Relaxed point defects in TiGa2Zn (P42/mmc)

Each is one defect in a periodic cell, named by the atoms that it adds and removes. Nearby atoms may have rearranged, and its site needn't be the most stable one. Unless it was free, the lattice is the bulk crystal's, which may come from another functional.

One interstitial H atom (Ga16HTi8Zn8), relaxed in r2SCAN with the lattice free:
33
Lattice="-0.0027 -7.8062 0 -3.9024 3.9018 7.8453 -15.6096 15.6072 15.6906" pbc="T T T"
Ga -1.962 -1.978 1.974
Zn -2.036 -3.907 3.944
Ga -3.899 -1.949 3.944
Zn -2 -0.045 3.944
Ga -3.914 1.913 3.944
Ti -3.912 -0.024 5.917
Ga -5.851 1.917 5.918
Ti -3.913 3.878 5.925
Ga -5.859 5.837 5.907
Ga -5.856 -0.026 7.874
Zn -7.816 1.933 7.862
Ga -5.865 3.881 7.862
Zn -7.813 5.821 7.854
Ti -7.814 3.878 9.816
Ga -9.754 5.819 9.814
Ga -5.873 5.833 9.823
Ti -7.815 7.78 9.807
Ga -9.762 9.739 9.825
Zn -9.746 3.879 11.789
H -11.379 7.462 11.789
Zn -9.614 7.834 11.789
Ti -11.704 7.771 13.704
Ga -13.669 9.728 13.759
Ti -11.717 11.687 13.765
Ga -13.678 13.636 13.755
Ga -13.661 7.777 15.704
Zn -15.621 9.737 15.716
Ga -13.67 11.684 15.716
Zn -15.617 13.625 15.724
Ti -15.606 11.673 17.719
Ti -15.619 15.589 17.658
Ga -15.685 9.569 19.634
Ga -15.644 13.71 19.634
